Relaxed crystal structures

CaVO(PO4) (C2/c), relaxed in r2SCAN+U:
{"group": "C2/c", "cell": {"a": 6.583, "b": 8.716, "c": 6.947, "beta": 112.96}, "sites": [["Ca", "4e", 0, 0.172, 0.25], ["V", "4b", 0.5, 0, 0.5], ["P", "4e", 0, 0.1773, 0.75], ["O", "4e", 0.5, 0.0735, 0.75], ["O", "8f", 0.1699, 0.0704, 0.9102], ["O", "8f", 0.3931, 0.2222, 0.3688]]}

LiAlV4O8 (I-4), relaxed in r2SCAN+U:
{"group": "I-4", "cell": {"a": 5.876, "c": 8.202}, "sites": [["Li", "2a", 0, 0, 0], ["Al", "2c", 0, 0.5, 0.25], ["V", "8g", 0.0003, 0.2549, 0.6289], ["O", "8g", 0.0053, 0.7512, 0.377], ["O", "8g", 0.009, 0.2686, 0.8647]]}

LiMg2Al2VO8 (Imm2), relaxed in r2SCAN+U:
{"group": "Imm2", "cell": {"a": 5.79, "b": 5.665, "c": 8.533}, "sites": [["Li", "2a", 0, 0, 0], ["V", "2b", 0, 0.5, 0.2358], ["Al", "4d", 0, 0.2687, 0.6573], ["Mg", "4c", 0.2607, 0, 0.3753], ["O", "4d", 0, 0.2653, 0.3554], ["O", "4c", 0.2264, 0, 0.6233], ["O", "4d", 0, 0.2568, 0.8632], ["O", "4c", 0.2834, 0, 0.1323]]}

MgAl2O4 (Imma), relaxed in r2SCAN+U:
{"group": "Imma", "cell": {"a": 5.65, "b": 5.715, "c": 8.04}, "sites": [["Mg", "4c", 0.25, 0.25, 0.25], ["Al", "4a", 0, 0, 0], ["Al", "4e", 0, 0.25, 0.6345], ["O", "8h", 0, 0.0008, 0.2346], ["O", "8i", 0.2354, 0.25, 0.9966]]}

KSr2VO5 (I4/mcm), relaxed in PBEsol:
{"group": "I4/mcm", "cell": {"a": 6.991, "c": 11.173}, "sites": [["K", "4a", 0, 0, 0.25], ["Sr", "8h", 0.1875, 0.6875, 0], ["V", "4b", 0, 0.5, 0.25], ["O", "4c", 0, 0, 0], ["O", "16l", 0.1342, 0.6342, 0.6535]]}

LiAlCr2V2O8 (Imm2), relaxed in r2SCAN+U:
{"group": "Imm2", "cell": {"a": 5.837, "b": 5.803, "c": 8.249}, "sites": [["Li", "2a", 0, 0, 0], ["Al", "2b", 0, 0.5, 0.2477], ["V", "4d", 0, 0.2571, 0.6269], ["Cr", "4c", 0.255, 0, 0.3728], ["O", "4d", 0, 0.2452, 0.3737], ["O", "4c", 0.2462, 0, 0.6221], ["O", "4d", 0, 0.2742, 0.8671], ["O", "4c", 0.2692, 0, 0.136]]}

LiAlCr2V2O8 (Cmc21), relaxed in r2SCAN+U:
{"group": "Cmc2_1", "cell": {"a": 5.796, "b": 9.93, "c": 9.517}, "sites": [["Li", "4a", 0, 0.0017, 0.32], ["Al", "4a", 0, 0.3358, 0.9167], ["V", "4a", 0, 0.1645, 0.6057], ["V", "4a", 0, 0.3323, 0.3211], ["Cr", "8b", 0.2492, 0.9139, 0.6039], ["O", "4a", 0, -0.0081, 0.5018], ["O", "4a", 0, 0.3372, 0.7274], ["O", "4a", 0, 0.1667, 0.2162], ["O", "8b", 0.2438, 0.9193, 0.2157], ["O", "4a", 0, 0.5101, 0.9739], ["O", "8b", 0.2413, 0.7499, 0.9715]]}
